Relaxed structures from a DFT study of these cases:
- Al on Ga's site near the interface of amorphous Al2O3 on amorphous InGa3Zn2O8
- Al on Ga's site with added H near the interface of amorphous Al2O3 on amorphous InGa3Zn2O8

They can include metastable forms and reference structures, such as a clean host or a free molecule. Learned potentials proposed many of the starting structures, and made any amorphous part.

A periodic cell (Al53Ga29HIn10O158Zn20, charge +1), relaxed in r2SCAN:
271
Lattice="11 0 0 0 11 0 0 0 25.3497" pbc="T T T"
Ga 8.365 3.899 0.235
O 7.867 9.377 0.235
O 0.284 9.907 0.289
In 2.519 3.906 0.434
Zn 7.552 0.326 0.712
Zn 3.604 0.682 0.681
O 5.622 7.197 0.756
Ga 9.588 9.092 0.931
Ga 5.547 5.234 0.964
Ga 3.437 7.342 1.008
O 5.792 3.19 1.214
O 3.689 5.471 1.168
O 8.948 5.46 1.167
In 10.979 6.191 1.242
O 1.515 7.726 1.202
O 8.976 2.82 1.626
O 2.991 2.294 1.679
Zn 10.924 2.875 1.692
O 3.295 10.109 1.732
O 0.366 0.993 1.765
Zn 1.447 9.704 1.901
O 8.985 10.554 2.146
O 6.273 0.351 2.191
O 0.781 4.471 2.329
O 9.869 7.796 2.333
Ga 6.038 2.095 2.626
O 6.014 5.501 2.806
Zn 8.308 6.404 2.772
O 3.932 7.825 2.786
O 7.267 7.993 3.136
Ga 10.294 0.384 3.153
Zn 8.68 3.684 3.279
Ga 5.625 7.281 3.318
Ga 3.86 9.867 3.45
Ga 2.819 2.013 3.458
In 7.292 10.012 3.471
O 0.381 9.836 3.603
O 4.645 2.546 3.871
Zn 4.771 4.577 3.903
O 0.957 6.725 3.894
O 7.271 2.454 3.963
Ga 10.716 8.077 3.961
O 2.876 0.348 4.14
Ga 1.263 4.821 4.077
O 10.01 1.851 4.289
O 8.734 5.242 4.32
Zn 2.807 7.137 4.325
O 5.423 9.78 4.407
O 1.747 2.948 4.582
O 3.108 5.207 4.688
O 8.647 10.682 4.949
O 2.955 8.912 5.052
Zn 1.607 10.342 5.118
Ga 8.318 1.528 5.222
O 5.158 7.219 5.159
Ga 5.498 2.456 5.561
O 5.912 4.266 5.633
O 10.069 8.019 5.656
Zn 10.725 2.908 5.84
O 0.528 4.707 5.831
Ga 4.631 8.854 5.968
O 6.666 1.167 6.15
In 7.829 4.985 6.219
Zn 4.834 5.854 6.412
O 8.774 2.875 6.514
In 2.458 3.872 6.515
Zn 10.748 6.33 6.582
O 4.05 2.431 6.736
In 9.121 9.576 6.697
O 0.592 10.312 6.707
O 4.549 10.435 7.011
O 7.096 9.158 7.225
O 0.967 2.472 7.436
Ga 6.325 10.813 7.394
O 9.189 5.774 7.511
O 1.315 7.047 7.517
Zn 1.555 0.623 7.71
O 6.331 6.002 7.674
O 3.663 5.086 7.756
O 4.236 8.032 7.791
Ga 0.871 8.761 7.766
O 8.838 0.252 8.09
Ga 4.442 1.908 8.446
In 8.032 2.214 8.485
O 10.133 8.881 8.483
Zn 2.901 6.716 8.63
O 6.118 1.155 8.723
Ga 3.875 9.765 8.685
In 6.204 7.82 8.777
O 3.137 0.723 8.881
O 2.054 9.46 8.944
Ga 5.459 4.817 8.956
O 7.133 3.987 9.113
Ga 0.363 2.726 9.196
Zn 8.799 5.108 9.25
O 9.655 3.231 9.547
O 0.242 0.874 9.712
O 4.489 3.281 9.669
O 5.49 9.682 9.659
O 1.597 3.949 9.83
Ga 9.586 10.938 9.794
Ga 9.529 7.928 9.91
O 4.922 6.289 9.996
O 7.797 7.37 10.028
Zn 1.892 0.012 10.335
O 10.081 6.255 10.425
Zn 6.3 0.233 10.576
O 8.209 1.011 10.575
O 2.275 6.871 10.743
Ga 3.056 3.289 10.809
O 9.81 9.48 11.008
In 0.751 5.359 11.221
O 3.008 9.815 11.324
O 2.43 1.704 11.501
Ga 4.069 6.358 11.608
In 9.158 2.599 11.681
Zn 8.027 6.345 11.717
Ga 2.185 8.363 11.972
O 5.319 1.024 12.067
O 10.996 3.518 12.095
O 3.445 4.617 12.053
O 8.22 4.495 12.153
Zn 3.662 0.193 12.524
O 6.072 6.838 12.506
O 10.267 1.03 12.82
Ga 1.045 1.519 12.78
Ga 9.836 9.137 12.862
O 3.519 7.503 12.996
O 8.449 7.881 12.992
O 0.61 8.325 13.004
H 6.1 6.073 13.101
O 0.669 5.647 13.307
Ga 6.176 1.911 13.387
O 1.95 0.022 13.491
O 8.022 2.14 13.611
O 5.986 3.73 13.634
Al 6.802 8.229 13.633
Zn 4.087 4.122 13.774
Al 7.858 4.087 13.838
O 6.593 9.945 13.789
Al 0.181 4.056 13.88
O 1.396 2.76 14.033
Al 0.718 7.063 14.296
O 9.729 10.015 14.468
Ga 9.46 0.933 14.593
O 9.545 4.029 14.606
O 7.493 5.62 14.777
Al 3.774 7.517 14.839
O 4.238 5.716 15.008
O 5.531 1.372 15.09
O 5.834 7.616 15.064
O 3.421 9.318 15.093
Al 2.045 10.476 15.139
O 2.123 6.825 15.274
Al 6.489 10.839 15.277
O 10.354 7.274 15.351
O 3.333 3.44 15.515
Al 5.888 5.794 15.682
Al 8.792 6.488 15.743
Al 1.525 2.508 15.814
O 0.863 4.303 15.824
O 8.073 0.384 15.89
O 10.576 1.909 15.874
Al 2.556 5.142 15.856
O 2.352 0.954 16.041
Al 9.998 8.993 15.983
O 0.733 9.649 16.037
O 8.296 8.218 16.075
Al 4.831 2.694 16.171
Al 9.85 3.558 16.389
O 5.868 4.124 16.492
O 5.788 9.812 16.509
Al 4.124 9.373 16.742
Al 6.643 8.233 16.753
O 9.033 5.176 16.932
O 8.16 2.861 16.961
O 4.122 7.647 16.99
O 6.743 6.389 17.191
Al 7.383 4.4 17.393
Al 8.044 1.196 17.474
O 2.663 5.307 17.599
O 4.404 1.948 17.666
O 2.974 10.203 17.658
O 1.642 2.586 17.756
Al 1.226 9.633 17.772
Al 2.777 1.034 17.92
Al 2.956 6.98 18.145
O 10.276 9.126 18.084
O 10.415 3.478 18.189
O 1.496 7.964 18.228
O 6.624 0.616 18.338
Al 1.3 4.343 18.364
O 9.46 0.817 18.467
Al 0.019 1.812 18.531
O 6.951 8.555 18.474
O 1 0.229 18.571
O 0.221 5.735 18.58
Al 7.349 6.849 18.949
Al 9.565 5.067 18.962
Al 10.856 7.441 18.955
O 7.611 4.787 19.1
O 9.097 6.877 19.075
Al 5.231 1.565 19.223
Al 9.555 10.255 19.343
Al 6.474 10.072 19.407
O 4.816 9.36 19.646
O 3.488 0.951 19.675
O 3.56 6.801 19.772
O 6.06 2.919 20.137
O 1.988 4.252 20.077
O 6.058 6.45 20.098
O 0.575 1.914 20.24
O 8.066 10.1 20.235
Al 1.093 0.165 20.474
Al 6.237 4.708 20.543
O 5.804 0.469 20.632
Al 5.003 7.842 20.641
O 2.204 9.75 20.59
O 9.886 4.712 20.682
O 0.286 7.505 20.675
Al 3.881 10.483 20.682
Al 3.04 5.507 20.832
O 10.549 10.33 20.764
Al 1.402 3.037 21.257
O 4.467 4.614 21.401
Al 6.666 1.822 21.496
Al 0.139 5.84 21.549
Al 1.825 8.162 21.539
O 6.351 8.604 21.601
O 1.896 6.26 21.935
O 3.689 8.2 21.889
Al 7.71 9.585 21.901
O 8.347 2.355 21.977
O 7.281 4.89 22.042
Al 8.966 4.22 22.152
O 1.106 0.42 22.27
O 2.782 2.457 22.262
O 0.506 3.988 22.404
O 4.01 10.934 22.491
Al 10.726 10.191 22.591
Al 4.221 3.404 22.677
O 9.198 9.068 22.724
O 9.871 6.044 22.776
O 7.199 0.114 22.856
O 5.714 2.469 22.854
O 0.915 8.842 23.041
Al 2.578 0.83 23.051
Al 8.54 1.374 23.472
Al 6.662 5.774 23.458
O 5.087 6.396 23.456
Al 4.293 7.916 23.494
Al 5.47 10.809 23.536
Al 9.33 7.484 23.557
O 10.041 0.488 23.88
O 9.328 3.772 23.951
Al 0.094 3.977 24.081
O 7.661 7.121 24.054
O 5.466 9.147 24.152
O 4.11 3.497 24.438
O 2.965 8.025 24.648
O 2.16 0.561 24.705
Al 5.765 2.605 24.777
O 6.699 4.585 24.838
Al 1.137 8.4 24.788
O 5.184 0.871 24.913
O 7.593 1.926 24.878
O 0.977 5.179 25.004
O 10.347 7.712 24.998
O 0.565 2.608 25.096
Al 6.655 8.2 25.081
Al 0.452 0.762 25.238

A periodic cell (Al53Ga29HIn10O158Zn20, charge +1), relaxed in HSE06:
271
Lattice="11 0 0 0 11 0 0 0 25.3497" pbc="T T T"
Ga 8.368 3.918 0.213
O 7.858 9.362 0.234
O 0.279 9.9 0.285
In 2.532 3.891 0.393
Zn 7.474 0.29 0.661
Zn 3.591 0.682 0.663
O 5.614 7.196 0.727
Ga 5.544 5.235 0.93
Ga 9.582 9.086 0.923
Ga 3.442 7.326 0.976
O 3.688 5.458 1.123
O 8.943 5.474 1.149
O 5.795 3.177 1.194
In 10.97 6.186 1.22
O 1.514 7.708 1.176
O 8.98 2.851 1.606
Zn 10.927 2.893 1.646
O 0.356 1.007 1.726
O 2.972 2.305 1.674
O 3.28 10.137 1.76
Zn 1.447 9.662 1.886
O 6.275 0.346 2.194
O 8.987 10.526 2.168
O 9.875 7.794 2.325
O 0.73 4.492 2.35
Ga 6.044 2.091 2.61
O 5.989 5.499 2.77
Zn 8.31 6.426 2.757
O 3.926 7.818 2.753
Ga 10.319 0.382 3.104
O 7.243 7.997 3.107
Zn 8.631 3.708 3.244
Ga 5.611 7.274 3.287
Ga 2.811 2.018 3.453
Ga 3.852 9.905 3.464
In 7.295 10.002 3.455
O 0.38 9.831 3.598
O 7.278 2.437 3.945
O 4.646 2.543 3.851
Zn 4.742 4.579 3.862
O 0.938 6.742 3.917
Ga 10.692 8.083 3.967
Ga 1.249 4.836 4.081
O 2.859 0.368 4.164
O 10.024 1.756 4.324
O 8.689 5.246 4.303
Zn 2.79 7.15 4.278
O 5.424 9.784 4.398
O 1.757 2.969 4.58
O 3.101 5.224 4.676
O 2.966 8.92 5.026
O 8.502 10.65 5.045
O 5.17 7.212 5.141
Zn 1.59 10.327 5.128
Ga 8.317 1.518 5.208
Ga 5.469 2.492 5.549
O 5.896 4.285 5.588
O 10.001 8.019 5.641
Zn 10.708 2.908 5.848
O 0.514 4.703 5.826
Ga 4.635 8.83 5.924
O 6.656 1.257 6.187
In 7.803 4.971 6.194
Zn 4.783 5.838 6.386
O 8.77 2.866 6.493
In 2.428 3.864 6.519
Zn 10.722 6.331 6.591
O 4.051 2.455 6.744
In 9.099 9.554 6.741
O 0.581 10.261 6.726
O 4.571 10.426 6.962
Ga 6.333 10.849 7.31
O 7.071 9.191 7.386
O 0.944 2.499 7.471
O 9.148 5.741 7.485
O 1.309 7.049 7.493
O 3.616 5.088 7.748
O 6.277 5.968 7.656
Zn 1.378 0.621 7.796
O 4.229 8.054 7.785
Ga 0.827 8.73 7.825
O 8.879 0.267 8.119
Ga 4.417 1.88 8.439
In 8.046 2.207 8.467
O 10.087 8.828 8.494
Ga 3.765 9.782 8.529
O 6.083 1.068 8.745
Zn 2.822 6.661 8.737
O 3.11 0.681 8.82
In 6.138 7.743 8.77
Ga 5.405 4.791 8.939
O 2.011 9.455 8.991
O 7.091 3.948 9.052
Ga 0.368 2.758 9.247
Zn 8.765 5.093 9.242
O 9.643 3.219 9.551
O 0.276 0.87 9.71
O 4.457 3.251 9.65
Ga 9.598 10.962 9.838
O 1.591 3.973 9.884
Ga 9.447 7.927 9.949
O 5.203 9.676 9.88
O 4.857 6.269 9.991
O 7.71 7.403 10.023
Zn 1.987 0.028 10.386
O 9.98 6.241 10.405
Zn 6.322 0.419 10.631
O 8.22 1.049 10.585
O 2.046 6.91 10.638
H 4.596 9.496 10.643
Ga 3.065 3.347 10.853
O 9.767 9.486 11.017
In 0.667 5.411 11.223
O 3.071 9.761 11.399
O 2.437 1.724 11.504
In 9.155 2.632 11.715
Ga 4.478 6.339 11.812
Zn 7.831 6.352 11.782
Ga 2.191 8.251 11.924
O 5.309 1.031 12.136
O 10.982 3.554 12.094
O 8.175 4.481 12.148
O 3.605 4.641 12.056
O 6.071 6.998 12.448
Zn 3.673 0.162 12.635
O 10.285 1.063 12.812
Ga 1.058 1.536 12.796
Ga 9.831 9.103 12.881
O 3.487 7.432 12.991
O 8.447 7.883 13.02
O 0.619 8.328 13
O 0.659 5.659 13.311
O 1.949 0.045 13.517
Ga 6.199 1.893 13.462
O 8.04 2.118 13.617
Al 6.752 8.205 13.596
O 6.007 3.694 13.715
Zn 4.118 4.127 13.806
Al 7.844 4.112 13.846
O 6.57 9.934 13.81
Al 0.176 4.071 13.884
O 1.403 2.788 14.031
Al 0.719 7.073 14.298
O 9.738 10.032 14.461
Ga 9.459 0.944 14.588
O 9.542 4.025 14.6
O 7.523 5.624 14.802
Al 3.764 7.505 14.841
O 4.226 5.714 15.031
O 5.529 1.346 15.134
O 5.825 7.614 15.079
O 3.414 9.316 15.085
Al 2.036 10.474 15.161
O 2.115 6.822 15.283
O 10.351 7.291 15.347
Al 6.496 10.812 15.303
O 3.333 3.437 15.529
Al 5.903 5.796 15.636
Al 1.523 2.519 15.815
O 0.861 4.305 15.832
Al 8.793 6.505 15.757
O 8.076 0.386 15.897
O 10.577 1.917 15.865
Al 2.558 5.143 15.864
O 2.341 0.961 16.045
Al 9.99 9.003 15.97
O 0.722 9.652 16.047
O 8.306 8.229 16.107
Al 4.836 2.701 16.188
Al 9.853 3.564 16.384
O 5.868 4.131 16.492
O 5.781 9.8 16.531
Al 6.637 8.218 16.75
Al 4.116 9.364 16.737
O 9.052 5.184 16.94
O 8.165 2.874 16.962
O 4.1 7.646 16.99
O 6.752 6.38 17.18
Al 7.386 4.424 17.373
Al 8.046 1.21 17.471
O 2.648 5.306 17.606
O 2.96 10.203 17.638
O 4.399 1.95 17.676
O 1.638 2.584 17.758
Al 1.214 9.629 17.777
Al 2.774 1.033 17.915
Al 2.942 6.978 18.142
O 10.282 9.13 18.101
O 10.424 3.484 18.188
O 1.488 7.965 18.241
O 6.63 0.62 18.338
Al 1.287 4.343 18.359
O 9.463 0.826 18.462
Al 0.024 1.816 18.524
O 6.93 8.537 18.477
O 0.997 0.228 18.574
O 0.22 5.739 18.603
Al 7.345 6.838 18.94
Al 9.562 5.072 18.953
Al 10.846 7.446 18.96
O 7.605 4.79 19.09
O 9.092 6.876 19.075
Al 5.232 1.556 19.22
Al 9.558 10.266 19.335
Al 6.472 10.065 19.396
O 4.81 9.364 19.638
O 3.49 0.939 19.67
O 3.564 6.798 19.763
O 6.056 2.917 20.137
O 1.99 4.251 20.071
O 6.06 6.446 20.101
O 0.577 1.913 20.236
O 8.067 10.095 20.217
Al 1.087 0.166 20.468
Al 6.24 4.705 20.529
O 5.812 0.468 20.629
Al 5.003 7.843 20.622
O 2.193 9.749 20.589
O 9.876 4.712 20.676
O 0.273 7.51 20.679
Al 3.87 10.473 20.671
Al 3.041 5.505 20.82
O 10.54 10.341 20.762
Al 1.405 3.039 21.243
O 4.464 4.609 21.399
Al 6.67 1.823 21.48
Al 0.135 5.837 21.529
Al 1.817 8.157 21.527
O 6.343 8.617 21.585
O 1.892 6.261 21.915
O 3.685 8.2 21.872
Al 7.71 9.584 21.879
O 8.345 2.353 21.972
O 7.277 4.882 22.035
Al 8.963 4.219 22.142
O 1.1 0.416 22.264
O 2.778 2.451 22.253
O 0.509 3.991 22.388
O 4.005 10.933 22.477
Al 10.722 10.186 22.578
Al 4.227 3.385 22.655
O 9.194 9.064 22.709
O 7.207 0.105 22.846
O 5.712 2.445 22.845
O 9.879 6.038 22.771
Al 2.572 0.824 23.032
O 0.908 8.839 23.034
Al 6.659 5.777 23.438
O 5.093 6.413 23.449
Al 8.537 1.367 23.457
Al 9.334 7.483 23.538
Al 4.293 7.927 23.474
Al 5.472 10.813 23.502
O 10.038 0.481 23.868
O 9.329 3.772 23.938
O 7.664 7.12 24.03
Al 0.093 3.976 24.058
O 5.467 9.154 24.132
O 4.117 3.477 24.416
O 2.966 8.035 24.636
O 2.158 0.555 24.687
Al 5.772 2.588 24.761
O 6.699 4.591 24.825
Al 1.131 8.399 24.774
O 5.196 0.851 24.906
O 7.591 1.915 24.861
O 0.976 5.152 25.01
O 10.342 7.713 24.986
Al 6.649 8.191 25.049
O 0.57 2.602 25.063
Al 0.448 0.757 25.21

A periodic cell (Al53Ga29HIn10O158Zn20, charge +1), relaxed in HSE06:
271
Lattice="11 0 0 0 11 0 0 0 25.3497" pbc="T T T"
Ga 8.364 3.932 0.221
O 7.857 9.361 0.224
O 0.269 9.9 0.275
In 2.529 3.898 0.398
Zn 7.513 0.299 0.687
Zn 3.581 0.689 0.664
O 5.612 7.196 0.713
Ga 5.54 5.24 0.939
Ga 9.576 9.083 0.922
Ga 3.435 7.333 0.973
O 3.684 5.466 1.12
O 5.786 3.184 1.196
O 8.94 5.486 1.152
In 10.968 6.189 1.221
O 1.508 7.715 1.171
O 8.973 2.859 1.606
O 0.337 0.998 1.731
O 2.963 2.309 1.674
Zn 10.924 2.886 1.651
O 3.269 10.139 1.749
Zn 1.431 9.687 1.881
O 8.973 10.536 2.146
O 6.277 0.355 2.196
O 0.726 4.49 2.346
O 9.875 7.796 2.328
Ga 6.044 2.099 2.612
O 3.928 7.826 2.742
O 5.99 5.512 2.777
Zn 8.306 6.418 2.771
Ga 10.286 0.388 3.12
O 7.248 8.002 3.116
Zn 8.665 3.688 3.272
Ga 5.611 7.291 3.294
Ga 2.817 2.023 3.456
Ga 3.842 9.898 3.453
In 7.284 10.009 3.468
O 0.367 9.842 3.593
O 4.648 2.548 3.858
Zn 4.77 4.579 3.891
O 0.952 6.74 3.908
O 7.271 2.449 3.952
Ga 10.709 8.084 3.961
Ga 1.251 4.834 4.076
O 2.859 0.368 4.156
O 10.004 1.82 4.294
O 8.701 5.244 4.32
Zn 2.812 7.138 4.273
O 5.411 9.769 4.387
O 1.747 2.963 4.577
O 3.102 5.208 4.668
O 2.944 8.918 5.011
O 8.6 10.673 4.968
O 5.13 7.218 5.131
Zn 1.584 10.33 5.114
Ga 8.309 1.523 5.215
Ga 5.488 2.465 5.554
O 5.917 4.268 5.62
O 10.052 8.028 5.651
Zn 10.717 2.907 5.843
O 0.523 4.708 5.829
Ga 4.601 8.848 5.938
O 6.652 1.18 6.144
In 7.828 4.969 6.217
Zn 4.834 5.851 6.396
O 8.764 2.865 6.511
In 2.45 3.866 6.497
Zn 10.738 6.336 6.59
O 4.052 2.444 6.733
In 9.13 9.587 6.704
O 0.591 10.285 6.726
O 4.544 10.421 6.985
O 7.115 9.18 7.246
Ga 6.307 10.816 7.367
O 0.962 2.486 7.453
O 9.172 5.762 7.516
O 1.284 7.043 7.57
Zn 1.502 0.623 7.748
O 3.65 5.078 7.728
O 6.321 6.004 7.668
O 4.224 8.031 7.757
Ga 0.85 8.754 7.818
O 8.872 0.261 8.104
Ga 4.435 1.908 8.44
In 8.03 2.201 8.489
O 10.098 8.844 8.498
Zn 2.904 6.7 8.634
O 6.111 1.144 8.71
In 6.195 7.826 8.723
Ga 3.867 9.762 8.655
O 3.141 0.712 8.862
Ga 5.435 4.819 8.95
O 2.057 9.466 8.956
O 7.106 3.97 9.065
Ga 0.359 2.744 9.213
Zn 8.768 5.081 9.242
O 9.644 3.229 9.554
O 5.471 9.668 9.633
O 0.255 0.881 9.71
O 4.462 3.283 9.654
Ga 9.591 10.964 9.816
O 1.578 3.966 9.867
Ga 9.434 7.951 9.933
O 4.873 6.287 9.975
O 7.707 7.382 10.107
Zn 1.933 0.033 10.349
O 9.999 6.283 10.519
Zn 6.28 0.228 10.564
O 8.211 1.027 10.577
Ga 3.054 3.313 10.828
O 2.241 6.871 10.767
O 9.764 9.492 11.022
In 0.733 5.383 11.24
H 6.375 7.482 11.421
O 2.979 9.798 11.362
O 2.43 1.719 11.512
Ga 4.095 6.398 11.64
In 9.168 2.579 11.711
Zn 8.315 6.29 11.871
Ga 2.159 8.345 12
O 5.328 0.993 12.083
O 10.971 3.554 12.098
O 3.493 4.634 12.053
O 8.192 4.439 12.168
O 5.943 7.293 12.272
Zn 3.679 0.15 12.554
O 10.294 1.037 12.83
Ga 1.073 1.506 12.811
Ga 9.83 9.145 12.882
O 3.436 7.458 13.046
O 8.437 7.884 13.014
O 0.58 8.322 13.023
O 0.622 5.658 13.322
Ga 6.193 1.848 13.419
O 1.971 0.027 13.525
O 8.035 2.095 13.622
Al 6.754 8.28 13.595
O 6.001 3.659 13.684
Zn 4.136 4.147 13.774
O 6.627 9.993 13.823
Al 0.161 4.055 13.886
Al 7.832 4.061 13.859
O 1.381 2.772 14.039
Al 0.708 7.062 14.324
O 9.722 10.026 14.477
Ga 9.457 0.942 14.607
O 9.531 3.996 14.611
O 7.52 5.618 14.764
Al 3.753 7.503 14.868
O 4.228 5.712 15.025
O 5.83 7.607 15.018
O 5.534 1.35 15.123
O 3.414 9.31 15.106
Al 2.05 10.475 15.171
O 2.104 6.806 15.306
Al 6.508 10.838 15.328
O 10.335 7.282 15.364
O 3.332 3.436 15.511
Al 5.906 5.79 15.617
Al 1.516 2.514 15.819
O 0.855 4.298 15.835
Al 8.77 6.501 15.767
O 8.088 0.385 15.925
O 10.576 1.906 15.886
Al 2.558 5.125 15.863
Al 9.987 8.999 15.988
O 0.723 9.65 16.043
O 2.344 0.963 16.052
O 8.293 8.232 16.093
Al 4.832 2.698 16.17
Al 9.85 3.554 16.393
O 5.875 4.127 16.469
O 5.781 9.789 16.518
Al 6.635 8.218 16.747
Al 4.118 9.364 16.752
O 9.037 5.173 16.933
O 8.161 2.866 16.976
O 4.112 7.638 16.978
O 6.753 6.384 17.152
Al 7.38 4.41 17.375
Al 8.046 1.206 17.496
O 2.653 5.296 17.605
O 2.958 10.205 17.642
O 4.404 1.954 17.668
O 1.638 2.585 17.762
Al 1.216 9.631 17.775
Al 2.776 1.038 17.917
Al 2.941 6.971 18.133
O 10.275 9.129 18.087
O 10.42 3.482 18.192
O 1.489 7.964 18.229
O 6.621 0.607 18.339
Al 1.286 4.341 18.36
O 9.464 0.828 18.478
Al 0.023 1.815 18.527
O 6.923 8.528 18.475
O 0.993 0.226 18.573
O 0.216 5.737 18.586
Al 7.341 6.831 18.94
Al 9.559 5.071 18.95
Al 10.847 7.441 18.951
O 7.595 4.799 19.083
O 9.089 6.874 19.06
Al 5.231 1.553 19.217
Al 9.56 10.263 19.336
Al 6.466 10.052 19.413
O 4.794 9.363 19.62
O 3.49 0.943 19.665
O 3.557 6.795 19.755
O 6.059 2.912 20.133
O 1.978 4.254 20.073
O 6.049 6.442 20.095
O 0.577 1.912 20.237
O 8.069 10.098 20.213
Al 1.084 0.165 20.47
Al 6.228 4.701 20.534
O 5.803 0.463 20.628
Al 4.992 7.842 20.611
O 2.191 9.751 20.584
O 9.871 4.714 20.672
O 0.273 7.506 20.669
Al 3.868 10.475 20.669
Al 3.035 5.506 20.819
O 10.542 10.332 20.761
Al 1.397 3.04 21.247
O 4.457 4.603 21.392
Al 6.667 1.816 21.484
Al 0.132 5.837 21.529
Al 1.812 8.16 21.525
O 6.34 8.634 21.546
O 1.888 6.262 21.915
O 3.682 8.203 21.864
Al 7.707 9.591 21.877
O 8.341 2.356 21.974
O 7.272 4.883 22.032
Al 8.959 4.223 22.143
O 1.095 0.416 22.263
O 2.77 2.453 22.255
O 0.497 3.991 22.389
O 3.998 10.935 22.475
Al 10.717 10.188 22.58
Al 4.22 3.385 22.657
O 9.188 9.067 22.706
O 7.198 0.113 22.837
O 5.707 2.448 22.843
O 9.87 6.042 22.763
Al 2.565 0.825 23.036
O 0.902 8.838 23.029
Al 6.653 5.775 23.439
O 5.088 6.412 23.425
Al 8.53 1.372 23.461
Al 9.328 7.485 23.536
Al 4.288 7.926 23.468
Al 5.464 10.819 23.505
O 10.03 0.483 23.864
O 9.321 3.779 23.942
O 7.657 7.123 24.019
Al 0.086 3.972 24.062
O 5.468 9.153 24.115
O 4.112 3.483 24.416
O 2.962 8.036 24.628
O 2.146 0.556 24.687
Al 5.766 2.589 24.765
O 6.695 4.595 24.828
Al 1.125 8.4 24.772
O 5.176 0.858 24.901
O 7.583 1.911 24.865
O 0.97 5.152 25.009
O 10.338 7.711 24.982
Al 6.647 8.195 25.044
O 0.559 2.599 25.066
Al 0.437 0.757 25.214
